Relaxed structures: Li2CaAg2As2

Films of Li2CaAg2As2 were cut with (11-20) or (10-11) faces. Each has the bulk's composition, and bare surfaces. Indices refer to the conventional cell of the ordered crystal (R-3m). The in-plane lattice was held at the bulk's, and all atoms relaxed.

The (11-20) surface of Li2CaAg2As2 (R-3m), 11.0 Å film, relaxed in r2SCAN:
35
Lattice="8.1014 -0.008 0 -2.4335 7.3073 0 0 0 21.7758" pbc="T T F"
As 1.232 2.018 6.311
As 4.436 5.281 6.311
Li 3.699 2.668 6.381
Li 1.969 4.631 6.381
Ag 5.555 0.125 6.609
Ag 0.113 7.174 6.609
Ca -1.217 3.654 6.756
Ca 0 0 8.496
As 5.499 1.802 8.609
Ag 1.36 3.135 8.643
Ag 4.308 4.164 8.643
As 0.169 5.497 8.609
Li 3.038 1.096 8.812
Li 2.63 6.203 8.812
Ag 5.662 0.528 10.888
As 1.339 1.835 10.888
Li 3.835 2.686 10.888
Ca -1.217 3.654 10.888
Li 1.832 4.613 10.888
As 4.329 5.464 10.888
Ag 0.006 6.771 10.888
Li 3.038 1.096 12.964
Li 2.63 6.203 12.964
Ag 1.36 3.135 13.133
Ag 4.308 4.164 13.133
As 5.499 1.802 13.167
As 0.169 5.497 13.167
Ca 0 0 13.279
Ca -1.217 3.654 15.02
Ag 5.555 0.125 15.166
Ag 0.113 7.174 15.166
Li 3.699 2.668 15.395
Li 1.969 4.631 15.395
As 1.232 2.018 15.465
As 4.436 5.281 15.465

The (11-20) surface of Li2CaAg2As2 (R-3m), 11.0 Å film, relaxed in PBEsol:
35
Lattice="8.0176 -0.0001 0 -2.4014 7.2109 0 0 0 21.7758" pbc="T T F"
As 1.212 1.968 6.361
Li 3.678 2.611 6.434
Li 1.939 4.6 6.434
As 4.404 5.243 6.361
Ag 5.47 0.148 6.647
Ag 0.146 7.063 6.647
Ca -1.201 3.605 6.765
Ca 0 0 8.54
As 5.463 1.799 8.636
As 0.153 5.412 8.636
Ag 1.349 3.096 8.669
Ag 4.267 4.115 8.669
Li 3.019 1.086 8.824
Li 2.597 6.124 8.824
Ag 5.543 0.515 10.888
As 1.297 1.792 10.888
Li 3.787 2.652 10.888
Ca -1.201 3.605 10.888
Li 1.829 4.559 10.888
As 4.32 5.419 10.888
Ag 0.073 6.696 10.888
Li 3.019 1.086 12.952
Li 2.597 6.124 12.952
As 5.463 1.799 13.14
Ag 1.349 3.096 13.107
Ag 4.267 4.115 13.107
As 0.153 5.412 13.14
Ca 0 0 13.236
Ca -1.201 3.605 15.011
Ag 5.47 0.148 15.128
Ag 0.146 7.063 15.128
Li 3.678 2.611 15.341
Li 1.939 4.6 15.341
As 1.212 1.968 15.415
As 4.404 5.243 15.415

The (10-11) surface of Li2CaAg2As2 (R-3m), 11.2 Å film, relaxed in r2SCAN:
21
Lattice="8.1014 -0.0068 0 -1.2167 4.277 0 0 0 23.7413" pbc="T T F"
Ag 6.447 4.146 6.688
Li 4.383 1.247 7.103
As 1.881 0.535 7.471
Li 2.303 2.967 7.755
As 4.681 3.643 8.49
Ca -0.573 2.149 8.665
Ag 4.556 1.296 9.76
Ag 1.721 0.489 10.097
Li 2.654 3.067 10.928
As 0.207 2.37 11.443
Ca 5.672 3.925 11.871
As 4.252 1.21 12.298
Li 1.805 0.513 12.813
Ag 2.738 3.091 13.644
Ag -0.097 2.284 13.981
Ca 5.032 1.431 15.076
As 6.663 4.207 15.252
Li 2.156 0.613 15.986
As 2.578 3.045 16.27
Li 0.076 2.333 16.639
Ag 4.897 3.705 17.053

The (10-11) surface of Li2CaAg2As2 (R-3m), 11.2 Å film, relaxed in PBEsol:
21
Lattice="8.0176 -0.0001 0 -1.2007 4.2205 0 0 0 23.7413" pbc="T T F"
Ag 6.41 4.105 6.75
Li 4.386 1.248 7.093
As 1.89 0.538 7.545
Li 2.311 2.939 7.905
As 4.679 3.612 8.553
Ca -0.554 2.123 8.726
Ag 4.487 1.276 9.742
Ag 1.719 0.489 10.159
Li 2.641 3.032 10.897
As 0.216 2.343 11.477
Ca 5.616 3.879 11.871
As 4.199 1.195 12.265
Li 1.774 0.505 12.845
Ag 2.697 3.048 13.583
Ag -0.071 2.261 13.999
Ca 4.97 1.414 15.015
As 6.553 4.145 15.189
Li 2.104 0.599 15.837
As 2.526 3 16.196
Li 0.03 2.29 16.648
Ag 4.823 3.653 16.991
